Relaxed structures from a DFT study of these cases:
- bis(cyclopentadienyl)dimethylhafnium adsorbed on amorphous TiO2 with 4.1 OH per nm²
- the reaction O-H* + HfCp2Me2 → O-Hf(C5H5)2Me* + CH4 (HfCp2Me2 = bis(cyclopentadienyl)dimethylhafnium) on amorphous TiO2 with 4.1 OH per nm²
- the reaction HfCp2Me2 → Hf(C5H5)2Me* + Me* (HfCp2Me2 = bis(cyclopentadienyl)dimethylhafnium) on amorphous TiO2 with 4.1 OH per nm²
- the reaction O-H* + HfCp2Me2 → O-Hf(C5H5)Me2* + CpH (HfCp2Me2 = bis(cyclopentadienyl)dimethylhafnium) on amorphous TiO2 with 4.1 OH per nm²

They can include metastable forms and reference structures, such as a clean host or a free molecule. Learned potentials proposed many of the starting structures, and made any amorphous part.

A slab (C12H22HfO75Ti36), relaxed in r2SCAN+rVV10 with the first 47 atoms held:
146
Lattice="13 0 0 -6.5 11.2583 0 0 0 32.5" pbc="T T F"
O 7.145 3.862 6
O -3.152 5.491 6.403
O 4.19 3.112 6.476
O 3.922 0.177 6.751
Ti 8.773 4.061 6.781
O -2.293 8.465 6.923
O 9.6 2.466 7.042
Ti 5.65 3.967 7.07
Ti -2.344 6.75 7.476
Ti 3.905 1.723 7.724
O 5.365 5.664 7.66
Ti -2.189 10.043 7.885
O -0.652 6.258 7.987
Ti 9.406 1.253 8.396
O 8.118 4.448 8.43
O 4.618 8.38 8.356
O 4.009 11.092 8.418
O 5.609 2.754 8.466
O 7.615 0.843 8.588
O 2.293 1.978 8.579
O -0.467 9.516 8.633
O -3.709 9.711 8.83
Ti 5.281 6.845 9.042
O 4.681 0.531 9.054
O -3.212 6.684 9.059
O 7.301 7.459 9.077
O 1.489 4.777 9.332
O 6.505 10.214 9.358
Ti 4.756 9.804 9.48
Ti 6.247 1.338 9.596
Ti 8.244 5.801 9.605
Ti 0.102 5.889 9.558
Ti -5.104 9.102 9.731
O 9.808 2.031 9.946
O 3.756 6.204 9.909
Ti 1.299 1.832 10.098
Ti 0.307 9.35 10.187
O 2.165 9.78 10.227
O -0.526 1.768 10.281
O 6.402 5.481 10.282
O 0.693 7.411 10.531
Ti 2.87 4.807 10.566
O -1.097 5.112 10.661
O 4.293 3.589 10.766
O 5.373 8.192 10.752
O -0.17 11.157 10.923
O 1.778 0.325 10.963
O 6.784 2.572 11.066
Ti 10.99 1.426 11.199
O 8.905 5.047 11.157
O 1.807 3.079 11.344
O -1.384 8.986 11.289
O 4.395 10.724 11.282
Ti 5.809 4.257 11.445
O -4.404 8.743 11.43
Ti -2.448 4.952 11.838
Ti 2.663 10.124 11.96
O 1.957 5.51 12.111
O 8.761 0.714 12.161
O 10.69 3.058 12.154
Ti 1.505 7.296 12.303
Ti -2.855 8.573 12.325
O 4.679 5.579 12.365
Ti 5.078 7.492 12.361
O 3.122 8.124 12.354
O 0.932 9.356 12.43
O -2.434 6.769 12.526
Ti -0.756 10.415 12.624
Ti 2.141 0.088 12.731
Ti 7.448 1.843 12.674
O -2.715 10.594 12.737
O 6.806 6.964 12.984
O 11.928 1.198 13.064
Ti 1.891 3.403 13.216
O 6.337 3.886 13.315
O 6.233 0.757 13.458
O 5.467 8.945 13.473
O 2.196 1.648 13.587
O -5.603 10.345 13.611
O -2.154 4.765 13.785
Ti -1.442 2.994 13.877
O 0.465 6.925 13.851
Ti 5.411 10.794 13.873
O 0.289 3.636 13.98
H 0.193 5.999 13.962
Ti 7.315 8.337 14.016
O -1.142 9.21 14.008
O 3.497 10.469 13.993
O 8.382 2.598 14.116
O -3.767 8.18 14.058
Ti 4.789 4.96 14.194
O 3.264 4.019 14.253
Ti -2.895 6.44 14.431
O 4.362 6.688 14.66
H 7.113 0.336 14.93
O 8.574 5.588 14.999
Ti 7.509 4.155 15.05
O 10.777 2.42 15.371
Ti -0.376 8.313 15.359
O 1.44 8.812 15.376
O 7.882 0.305 15.529
H -3.09 10.707 15.549
O -1.62 6.874 15.566
Ti 2.722 10.007 15.617
O 5.731 11.135 15.602
O 5.909 4.713 15.669
O 6.758 8.005 15.684
Ti 9.061 1.851 15.78
H 5.076 1.297 15.869
H -6.402 11.117 16.046
Ti 5.03 7.541 16.148
H 1.867 1.58 16.169
O 3.997 8.977 16.434
C -3.773 10.788 16.382
O 8.178 3.185 16.525
C 1.916 0.652 16.717
O 9.811 0.323 16.816
O -0.834 9.226 16.806
H 10.782 0.283 16.858
C 5.105 1.618 16.902
H 3.548 3.217 16.958
H -3.562 8.801 17.345
C -4.019 9.778 17.337
C 4.289 2.628 17.479
H 5.342 5.626 17.543
O 4.954 6.51 17.626
H -1.236 9.495 17.649
H 6.671 0.324 17.79
C 1.186 0.323 17.889
C 5.949 1.114 17.914
C -4.957 10.267 18.27
H 0.499 0.972 18.41
Hf 3.603 0.479 18.515
C 4.642 2.748 18.84
C 5.655 1.801 19.113
H -5.326 9.738 19.136
H -2.215 9.001 19.48
C -1.832 10.023 19.527
H 4.194 3.423 19.552
H -0.744 9.978 19.609
H 6.113 1.62 20.074
H 1.971 2.174 20.172
C 2.572 1.277 20.351
H -2.171 10.41 20.508
H 1.899 0.525 20.777
H 3.305 1.541 21.121

A slab (C12H22HfO75Ti36), relaxed in r2SCAN+rVV10 with the first 47 atoms held:
146
Lattice="13 0 0 -6.5 11.2583 0 0 0 32.5" pbc="T T F"
O 7.145 3.862 6
O -3.152 5.491 6.403
O 4.19 3.112 6.476
O 3.922 0.177 6.751
Ti 8.773 4.061 6.781
O -2.293 8.465 6.923
O 9.6 2.466 7.042
Ti 5.65 3.967 7.07
Ti -2.344 6.75 7.476
Ti 3.905 1.723 7.724
O 5.365 5.664 7.66
Ti -2.189 10.043 7.885
O -0.652 6.258 7.987
Ti 9.406 1.253 8.396
O 8.118 4.448 8.43
O 4.618 8.38 8.356
O 4.009 11.092 8.418
O 5.609 2.754 8.466
O 7.615 0.843 8.588
O 2.293 1.978 8.579
O -0.467 9.516 8.633
O -3.709 9.711 8.83
Ti 5.281 6.845 9.042
O 4.681 0.531 9.054
O -3.212 6.684 9.059
O 7.301 7.459 9.077
O 1.489 4.777 9.332
O 6.505 10.214 9.358
Ti 4.756 9.804 9.48
Ti 6.247 1.338 9.596
Ti 8.244 5.801 9.605
Ti 0.102 5.889 9.558
Ti -5.104 9.102 9.731
O 9.808 2.031 9.946
O 3.756 6.204 9.909
Ti 1.299 1.832 10.098
Ti 0.307 9.35 10.187
O 2.165 9.78 10.227
O -0.526 1.768 10.281
O 6.402 5.481 10.282
O 0.693 7.411 10.531
Ti 2.87 4.807 10.566
O -1.097 5.112 10.661
O 4.293 3.589 10.766
O 5.373 8.192 10.752
O -0.17 11.157 10.923
O 1.778 0.325 10.963
O 6.781 2.567 11.075
Ti 10.988 1.425 11.197
O 8.903 5.038 11.154
O 1.806 3.084 11.336
O -1.394 8.985 11.259
O 4.384 10.728 11.272
Ti 5.81 4.257 11.441
O -4.385 8.758 11.431
Ti -2.454 4.955 11.84
Ti 2.661 10.126 11.96
O 10.703 3.055 12.149
O 1.962 5.516 12.1
O 8.764 0.721 12.165
Ti 1.504 7.296 12.302
Ti -2.826 8.578 12.333
O 4.694 5.597 12.356
Ti 5.07 7.512 12.365
O 3.123 8.136 12.365
O 0.927 9.36 12.424
O -2.447 6.763 12.537
Ti -0.756 10.434 12.616
Ti 2.144 0.093 12.735
Ti 7.453 1.844 12.687
O -2.701 10.627 12.724
O 6.792 6.995 13.01
O 11.914 1.182 13.096
Ti 1.86 3.406 13.196
O 6.344 3.903 13.313
O 6.245 0.748 13.468
O 5.458 9.001 13.455
O 2.137 1.659 13.593
O -5.579 10.349 13.637
O -2.239 4.743 13.798
O 0.483 6.902 13.84
Ti -1.468 3.006 13.886
O 0.251 3.685 13.935
O -1.19 9.123 13.914
Ti 5.399 10.808 13.933
H 0.243 5.97 13.977
Ti 7.32 8.372 14.024
O 3.473 10.493 14.028
O 8.373 2.597 14.14
O -3.787 8.178 14.069
O 3.27 4.027 14.182
Ti 4.794 4.963 14.179
Ti -2.933 6.438 14.443
O 4.381 6.697 14.655
O 8.518 5.608 15.031
H 7.043 0.358 15.053
Ti 7.491 4.15 15.067
Ti -0.423 8.319 15.322
O 10.775 2.388 15.378
O 1.396 8.84 15.366
O -1.633 6.858 15.544
O 7.842 0.327 15.608
H 3.824 2.183 15.596
Ti 2.676 10.028 15.638
O 5.862 4.64 15.683
O 6.711 8.144 15.713
O 5.788 11.106 15.686
Ti 9.05 1.853 15.81
H 1.992 0.304 16.108
H 6.199 10.358 16.149
H 2.277 4.195 16.224
Ti 5.003 7.559 16.152
C 3.849 1.494 16.427
H 0.415 2.252 16.427
O 3.967 8.987 16.443
O 8.157 3.185 16.549
C 2.876 0.497 16.697
O -0.915 9.289 16.714
O 9.81 0.336 16.834
H 10.781 0.318 16.868
C 1.729 3.928 17.114
H -1.54 9.923 17.095
C 0.747 2.907 17.218
C 4.841 1.423 17.429
H 5.705 2.066 17.517
H 5.321 5.63 17.542
O 4.939 6.516 17.616
C -3.228 11.067 17.868
C 4.483 0.39 18.326
C 1.859 4.54 18.381
H -3.766 10.266 18.352
Hf 2.698 2.169 18.566
C 0.282 2.891 18.551
H 2.543 5.338 18.628
H -0.453 2.216 18.961
H 5.017 0.114 19.223
H 4.802 4.027 19.181
C 0.974 3.892 19.268
C 4.224 3.293 19.754
H 1.078 0.263 19.985
H 4.949 2.607 20.205
C 1.88 0.957 20.261
H 0.867 4.102 20.322
H 3.74 3.849 20.564
H 2.673 0.356 20.719
H 1.471 1.614 21.035

A slab (C12H22HfO75Ti36), relaxed in r2SCAN+rVV10 with the first 47 atoms held:
146
Lattice="13 0 0 -6.5 11.2583 0 0 0 32.5" pbc="T T F"
O 7.145 3.862 6
O -3.152 5.491 6.403
O 4.19 3.112 6.476
O 3.922 0.177 6.751
Ti 8.773 4.061 6.781
O -2.293 8.465 6.923
O 9.6 2.466 7.042
Ti 5.65 3.967 7.07
Ti -2.344 6.75 7.476
Ti 3.905 1.723 7.724
O 5.365 5.664 7.66
Ti -2.189 10.043 7.885
O -0.652 6.258 7.987
Ti 9.406 1.253 8.396
O 8.118 4.448 8.43
O 4.618 8.38 8.356
O 4.009 11.092 8.418
O 5.609 2.754 8.466
O 7.615 0.843 8.588
O 2.293 1.978 8.579
O -0.467 9.516 8.633
O -3.709 9.711 8.83
Ti 5.281 6.845 9.042
O 4.681 0.531 9.054
O -3.212 6.684 9.059
O 7.301 7.459 9.077
O 1.489 4.777 9.332
O 6.505 10.214 9.358
Ti 4.756 9.804 9.48
Ti 6.247 1.338 9.596
Ti 8.244 5.801 9.605
Ti 0.102 5.889 9.558
Ti -5.104 9.102 9.731
O 9.808 2.031 9.946
O 3.756 6.204 9.909
Ti 1.299 1.832 10.098
Ti 0.307 9.35 10.187
O 2.165 9.78 10.227
O -0.526 1.768 10.281
O 6.402 5.481 10.282
O 0.693 7.411 10.531
Ti 2.87 4.807 10.566
O -1.097 5.112 10.661
O 4.293 3.589 10.766
O 5.373 8.192 10.752
O -0.17 11.157 10.923
O 1.778 0.325 10.963
O 6.779 2.568 11.084
Ti 10.987 1.427 11.198
O 8.897 5.03 11.151
O 1.803 3.083 11.342
O -1.386 8.983 11.27
O 4.391 10.726 11.274
Ti 5.809 4.257 11.444
O -4.395 8.769 11.431
Ti -2.458 4.957 11.834
Ti 2.671 10.12 11.952
O 10.701 3.06 12.146
O 1.966 5.517 12.1
O 8.78 0.717 12.161
Ti 1.508 7.298 12.285
Ti -2.834 8.582 12.326
O 4.687 5.595 12.361
Ti 5.069 7.51 12.361
O 3.13 8.139 12.362
O 0.94 9.343 12.418
O -2.473 6.767 12.516
Ti 2.158 0.09 12.731
Ti 7.458 1.822 12.683
Ti -0.739 10.387 12.655
O -2.696 10.607 12.748
O 6.791 7 12.998
O 11.915 1.197 13.092
Ti 1.866 3.398 13.207
O 6.322 3.906 13.324
O 5.453 9.005 13.449
O 6.272 0.72 13.482
O 2.164 1.655 13.589
O -5.587 10.361 13.627
O -2.233 4.756 13.791
O 0.444 6.888 13.792
Ti -1.46 3.019 13.879
Ti 5.417 10.82 13.92
O 0.26 3.689 13.96
H 0.297 5.942 13.956
O -3.802 8.202 14.05
Ti 7.31 8.383 14.007
O -1.146 9.104 13.954
O 3.489 10.513 14.035
O 8.37 2.598 14.137
O 3.243 4.05 14.212
Ti 4.778 4.962 14.186
Ti -2.982 6.443 14.414
O 4.385 6.707 14.66
O 8.465 5.62 14.996
H 7.076 0.373 15.056
Ti 7.468 4.149 15.059
Ti -0.348 8.212 15.35
O 1.377 8.944 15.32
O 10.796 2.434 15.388
O 7.859 0.367 15.637
O -1.76 6.903 15.557
Ti 2.694 10.08 15.638
O 5.843 4.634 15.694
O 6.714 8.172 15.704
O 5.784 11.125 15.674
Ti 9.065 1.891 15.812
Ti 5.007 7.592 16.138
H 6.323 10.462 16.131
H 0.297 5.599 16.19
H 2.526 3.766 16.396
H 1.826 6.548 16.354
O 8.177 3.222 16.547
O 3.921 8.974 16.476
O 9.846 0.375 16.832
H 10.818 0.353 16.843
C 0.892 6.25 16.83
O -0.869 9.155 16.821
H 0.026 2.907 16.863
H 0.326 7.116 17.197
H -1.765 9.043 17.157
C 2.129 3.455 17.35
H 5.387 5.637 17.371
C 0.817 2.993 17.593
O 4.995 6.502 17.58
H -1.606 4.512 18.251
H 2.732 7.871 18.541
C 2.826 3.461 18.579
H 3.854 3.756 18.723
Hf 1.06 5.189 18.832
C 0.702 2.7 18.97
H -1.6 6.091 19.046
C -1.165 5.086 19.074
C 2.259 7.342 19.354
H 0.21 8.205 19.392
H -0.187 2.346 19.469
C 1.942 2.99 19.584
C 0.933 7.519 19.809
H -1.511 4.62 20.003
H 3.866 5.966 20.012
C 2.855 6.321 20.126
H 2.18 2.859 20.628
C 0.708 6.616 20.871
C 1.893 5.869 21.066
H -0.214 6.499 21.418
H 2.045 5.107 21.815

A slab (C12H22HfO75Ti36), relaxed in r2SCAN+rVV10 with the first 47 atoms held:
146
Lattice="13 0 0 -6.5 11.2583 0 0 0 32.5" pbc="T T F"
O 7.145 3.862 6
O -3.152 5.491 6.403
O 4.19 3.112 6.476
O 3.922 0.177 6.751
Ti 8.773 4.061 6.781
O -2.293 8.465 6.923
O 9.6 2.466 7.042
Ti 5.65 3.967 7.07
Ti -2.344 6.75 7.476
Ti 3.905 1.723 7.724
O 5.365 5.664 7.66
Ti -2.189 10.043 7.885
O -0.652 6.258 7.987
Ti 9.406 1.253 8.396
O 8.118 4.448 8.43
O 4.618 8.38 8.356
O 4.009 11.092 8.418
O 5.609 2.754 8.466
O 7.615 0.843 8.588
O 2.293 1.978 8.579
O -0.467 9.516 8.633
O -3.709 9.711 8.83
Ti 5.281 6.845 9.042
O 4.681 0.531 9.054
O -3.212 6.684 9.059
O 7.301 7.459 9.077
O 1.489 4.777 9.332
O 6.505 10.214 9.358
Ti 4.756 9.804 9.48
Ti 6.247 1.338 9.596
Ti 8.244 5.801 9.605
Ti 0.102 5.889 9.558
Ti -5.104 9.102 9.731
O 9.808 2.031 9.946
O 3.756 6.204 9.909
Ti 1.299 1.832 10.098
Ti 0.307 9.35 10.187
O 2.165 9.78 10.227
O -0.526 1.768 10.281
O 6.402 5.481 10.282
O 0.693 7.411 10.531
Ti 2.87 4.807 10.566
O -1.097 5.112 10.661
O 4.293 3.589 10.766
O 5.373 8.192 10.752
O -0.17 11.157 10.923
O 1.778 0.325 10.963
O 6.773 2.566 11.086
Ti 10.989 1.422 11.193
O 8.885 5.023 11.15
O 1.81 3.078 11.348
O -1.404 8.991 11.253
O 4.396 10.715 11.285
Ti 5.807 4.256 11.445
O -4.391 8.79 11.44
Ti -2.468 4.945 11.821
Ti 2.661 10.128 11.944
O 10.698 3.051 12.13
O 1.948 5.522 12.097
O 8.767 0.712 12.155
Ti 1.504 7.301 12.305
Ti -2.818 8.585 12.347
O 4.672 5.574 12.371
Ti 5.069 7.487 12.351
O 3.118 8.115 12.351
O 0.938 9.324 12.412
O -2.475 6.76 12.512
Ti 2.13 0.073 12.723
Ti 7.434 1.809 12.683
Ti -0.747 10.355 12.67
O -2.72 10.642 12.748
O 6.795 6.97 12.971
O 11.922 1.199 13.073
Ti 1.854 3.378 13.213
O 6.317 3.884 13.325
O 6.27 0.701 13.511
O 5.425 8.943 13.481
O 2.103 1.631 13.607
O -5.625 10.328 13.612
O -2.269 4.732 13.767
Ti -1.459 3.007 13.864
O 0.244 3.711 13.94
O 0.528 6.867 13.926
O -1.221 9.077 13.878
Ti 5.421 10.801 13.882
H 0.253 5.934 13.988
Ti 7.293 8.34 14.006
O 3.495 10.519 14.01
O 8.365 2.587 14.129
O -3.81 8.178 14.077
O 3.24 3.995 14.226
Ti 4.762 4.928 14.198
Ti -2.983 6.418 14.401
O 4.351 6.658 14.68
H 7.118 0.377 14.981
O 8.471 5.608 15.013
Ti 7.465 4.138 15.056
O 1.306 9.029 15.23
O 10.794 2.446 15.381
Ti -0.297 8.093 15.4
O -1.691 6.777 15.52
H -1.851 9.882 15.53
O 7.854 0.377 15.625
Ti 2.687 10.083 15.6
O 5.768 11.139 15.624
O 5.84 4.602 15.697
O 6.715 8.062 15.694
Ti 9.077 1.893 15.796
H 2.447 0.399 15.987
H -6.327 11.029 15.971
Ti 4.981 7.58 16.129
H 5.305 1.392 16.326
H -4.702 10.012 16.28
O 3.869 8.96 16.432
O -1.484 9.505 16.351
O 8.179 3.21 16.545
H 10.817 0.317 16.818
O 9.844 0.359 16.811
C -4.291 10.911 16.751
H 1.228 6.914 17.008
C 0.374 7.535 17.325
H 1.45 0.08 17.417
C 5.14 1.175 17.372
H 5.367 5.658 17.462
O 4.994 6.542 17.6
H 8.091 8.165 17.647
H 3.148 2.087 17.746
H -2.452 7.141 17.72
H 6.965 0.043 17.938
H -0.31 6.918 17.905
H 0.774 8.348 17.935
Hf -2.511 10.272 17.976
C 3.996 1.534 18.119
C 6.015 0.465 18.226
C -2.864 7.833 18.438
C -4.157 8.384 18.39
C 4.15 1.03 19.429
C 5.405 0.367 19.495
C -2.18 8.404 19.542
C -4.288 9.29 19.473
H -5.166 9.875 19.705
H -1.166 8.186 19.845
H 3.445 1.14 20.238
C -3.077 9.286 20.196
H -0.673 11.142 20.362
H -2.865 9.863 21.082

A slab (C12H22HfO75Ti36), relaxed in r2SCAN+rVV10 with the first 47 atoms held:
146
Lattice="13 0 0 -6.5 11.2583 0 0 0 32.5" pbc="T T F"
O 7.145 3.862 6
O -3.152 5.491 6.403
O 4.19 3.112 6.476
O 3.922 0.177 6.751
Ti 8.773 4.061 6.781
O -2.293 8.465 6.923
O 9.6 2.466 7.042
Ti 5.65 3.967 7.07
Ti -2.344 6.75 7.476
Ti 3.905 1.723 7.724
O 5.365 5.664 7.66
Ti -2.189 10.043 7.885
O -0.652 6.258 7.987
Ti 9.406 1.253 8.396
O 8.118 4.448 8.43
O 4.618 8.38 8.356
O 4.009 11.092 8.418
O 5.609 2.754 8.466
O 7.615 0.843 8.588
O 2.293 1.978 8.579
O -0.467 9.516 8.633
O -3.709 9.711 8.83
Ti 5.281 6.845 9.042
O 4.681 0.531 9.054
O -3.212 6.684 9.059
O 7.301 7.459 9.077
O 1.489 4.777 9.332
O 6.505 10.214 9.358
Ti 4.756 9.804 9.48
Ti 6.247 1.338 9.596
Ti 8.244 5.801 9.605
Ti 0.102 5.889 9.558
Ti -5.104 9.102 9.731
O 9.808 2.031 9.946
O 3.756 6.204 9.909
Ti 1.299 1.832 10.098
Ti 0.307 9.35 10.187
O 2.165 9.78 10.227
O -0.526 1.768 10.281
O 6.402 5.481 10.282
O 0.693 7.411 10.531
Ti 2.87 4.807 10.566
O -1.097 5.112 10.661
O 4.293 3.589 10.766
O 5.373 8.192 10.752
O -0.17 11.157 10.923
O 1.778 0.325 10.963
O 6.783 2.57 11.066
Ti 10.99 1.427 11.199
O 8.903 5.045 11.156
O 1.808 3.079 11.344
O -1.388 8.989 11.277
O 4.394 10.724 11.285
Ti 5.81 4.256 11.444
O -4.396 8.753 11.431
Ti -2.45 4.952 11.838
Ti 2.66 10.128 11.961
O 1.957 5.511 12.111
O 8.757 0.717 12.16
O 10.691 3.059 12.152
Ti 1.503 7.294 12.304
Ti -2.845 8.577 12.332
O 4.68 5.575 12.367
Ti 5.075 7.491 12.359
O 3.119 8.124 12.354
O 0.929 9.359 12.43
O -2.438 6.769 12.525
Ti -0.757 10.421 12.616
Ti 2.135 0.083 12.729
Ti 7.446 1.848 12.679
O -2.713 10.608 12.736
O 6.804 6.964 12.981
O 11.926 1.198 13.067
Ti 1.887 3.4 13.215
O 6.341 3.878 13.313
O 6.235 0.754 13.462
O 5.456 8.938 13.479
O 2.179 1.644 13.588
O -5.612 10.34 13.606
O -2.165 4.762 13.785
Ti -1.444 2.995 13.877
O 0.468 6.925 13.855
Ti 5.404 10.79 13.871
O 0.284 3.644 13.976
H 0.203 5.999 13.974
Ti 7.31 8.335 14.018
O -1.17 9.176 13.969
O 3.488 10.467 13.994
O 8.387 2.598 14.121
O -3.775 8.177 14.061
Ti 4.786 4.955 14.194
O 3.264 4.009 14.25
Ti -2.901 6.44 14.431
O 4.354 6.679 14.663
H 7.109 0.345 14.94
O 8.569 5.59 15.002
Ti 7.509 4.153 15.053
Ti -0.401 8.319 15.344
O 10.782 2.421 15.376
O 1.409 8.829 15.385
O 7.879 0.314 15.539
O -1.621 6.867 15.564
Ti 2.709 10.009 15.618
H -3.144 10.769 15.558
O 5.726 11.117 15.601
O 5.907 4.706 15.667
O 6.75 7.998 15.685
Ti 9.066 1.853 15.787
H 5.06 1.305 15.876
H -6.396 11.167 16.022
Ti 5.022 7.54 16.147
H 1.84 1.657 16.194
O 3.978 8.971 16.429
C -3.826 10.853 16.392
O 8.182 3.187 16.529
C 1.877 0.724 16.735
O 9.813 0.32 16.815
O -0.901 9.256 16.766
H 10.784 0.274 16.855
C 5.094 1.631 16.906
H 3.566 3.255 16.956
H -3.635 8.857 17.344
C -4.081 9.84 17.342
C 4.296 2.656 17.479
H 5.342 5.627 17.546
O 4.948 6.508 17.624
H -1.275 9.502 17.627
H 6.642 0.315 17.799
C 1.149 0.398 17.909
C 5.932 1.117 17.92
C -5.009 10.335 18.281
H 0.47 1.051 18.435
Hf 3.574 0.524 18.525
C 4.653 2.776 18.84
C 5.651 1.815 19.115
H -5.382 9.806 19.145
H 4.218 3.463 19.549
H -0.801 9.879 19.497
C -1.878 10.065 19.542
H -2.387 9.101 19.608
H 6.109 1.633 20.076
H 1.965 2.228 20.195
C 2.568 1.331 20.367
H -2.024 10.548 20.526
H 1.897 0.576 20.792
H 3.304 1.591 21.134

A slab (C12H22HfO75Ti36), relaxed in r2SCAN+rVV10 with the first 47 atoms held:
146
Lattice="13 0 0 -6.5 11.2583 0 0 0 32.5" pbc="T T F"
O 7.145 3.862 6
O -3.152 5.491 6.403
O 4.19 3.112 6.476
O 3.922 0.177 6.751
Ti 8.773 4.061 6.781
O -2.293 8.465 6.923
O 9.6 2.466 7.042
Ti 5.65 3.967 7.07
Ti -2.344 6.75 7.476
Ti 3.905 1.723 7.724
O 5.365 5.664 7.66
Ti -2.189 10.043 7.885
O -0.652 6.258 7.987
Ti 9.406 1.253 8.396
O 8.118 4.448 8.43
O 4.618 8.38 8.356
O 4.009 11.092 8.418
O 5.609 2.754 8.466
O 7.615 0.843 8.588
O 2.293 1.978 8.579
O -0.467 9.516 8.633
O -3.709 9.711 8.83
Ti 5.281 6.845 9.042
O 4.681 0.531 9.054
O -3.212 6.684 9.059
O 7.301 7.459 9.077
O 1.489 4.777 9.332
O 6.505 10.214 9.358
Ti 4.756 9.804 9.48
Ti 6.247 1.338 9.596
Ti 8.244 5.801 9.605
Ti 0.102 5.889 9.558
Ti -5.104 9.102 9.731
O 9.808 2.031 9.946
O 3.756 6.204 9.909
Ti 1.299 1.832 10.098
Ti 0.307 9.35 10.187
O 2.165 9.78 10.227
O -0.526 1.768 10.281
O 6.402 5.481 10.282
O 0.693 7.411 10.531
Ti 2.87 4.807 10.566
O -1.097 5.112 10.661
O 4.293 3.589 10.766
O 5.373 8.192 10.752
O -0.17 11.157 10.923
O 1.778 0.325 10.963
O 6.784 2.569 11.071
Ti 10.989 1.428 11.2
O 8.903 5.049 11.159
O 1.805 3.081 11.341
O -1.382 8.987 11.276
O 4.392 10.723 11.285
Ti 5.811 4.253 11.442
O -4.389 8.747 11.426
Ti -2.45 4.954 11.838
Ti 2.658 10.132 11.958
O 10.692 3.061 12.149
O 1.955 5.515 12.101
O 8.762 0.721 12.164
Ti 1.507 7.296 12.299
Ti -2.839 8.577 12.328
O 4.686 5.582 12.36
Ti 5.069 7.497 12.36
O 3.12 8.13 12.351
O 0.931 9.358 12.434
O -2.428 6.769 12.528
Ti -0.755 10.425 12.62
Ti 2.14 0.078 12.73
Ti 7.451 1.851 12.688
O -2.706 10.609 12.724
O 6.799 6.971 12.987
O 11.907 1.195 13.074
Ti 1.871 3.394 13.21
O 6.336 3.879 13.317
O 6.246 0.751 13.468
O 5.444 8.945 13.487
O 2.162 1.642 13.587
O -5.624 10.329 13.572
O -2.181 4.76 13.788
Ti -1.454 2.998 13.881
O 0.495 6.912 13.861
Ti 5.402 10.792 13.883
O 0.27 3.654 13.976
H 0.234 5.983 13.974
Ti 7.311 8.338 14.018
O -1.169 9.168 13.966
O 3.484 10.482 14.019
O 8.388 2.603 14.132
O -3.778 8.175 14.054
O 3.255 4.024 14.208
Ti 4.783 4.961 14.184
Ti -2.905 6.443 14.429
O 4.335 6.687 14.645
H 7.096 0.369 14.993
O 8.564 5.599 15
Ti 7.502 4.166 15.058
Ti -0.387 8.305 15.329
H 4.082 1.715 15.446
O 10.786 2.424 15.388
O 1.394 8.857 15.422
O 7.874 0.335 15.58
O -1.621 6.872 15.561
Ti 2.712 10.032 15.644
O 5.801 11.135 15.61
H 1.908 0.306 15.742
O 5.91 4.753 15.66
O 6.737 8.02 15.692
Ti 9.062 1.87 15.804
H -3.199 10.536 15.986
H 6.666 10.859 15.958
Ti 5.007 7.532 16.134
O 3.99 8.983 16.425
C 4.301 1.983 16.47
O 8.171 3.203 16.539
C -4.09 10.932 16.486
H -4.734 10.077 16.732
O 9.831 0.336 16.823
H 2.988 3.751 16.798
O -0.889 9.204 16.823
H 10.799 0.311 16.902
H 5.739 0.408 17.113
H 0.01 1.879 17.101
C 3.707 3.047 17.188
C 5.184 1.306 17.34
H -1.75 9.147 17.252
H 5.253 5.61 17.542
O 4.895 6.507 17.613
C 0.421 1.679 18.081
Hf 2.851 0.99 18.265
H 6.519 10.758 18.369
C 4.244 3.039 18.502
C 5.156 1.963 18.591
C 0.427 0.426 18.746
H 1.202 3.664 18.704
C 1.049 2.619 18.924
H -1.746 10.331 19.177
H 3.996 3.733 19.292
H 5.713 1.672 19.468
C -2.725 10.654 19.543
H -3.385 9.778 19.578
C 1.064 0.594 19.992
C 1.464 1.948 20.099
H -2.578 10.966 20.583
H -5.267 11.083 20.728
H 1.983 2.393 20.935
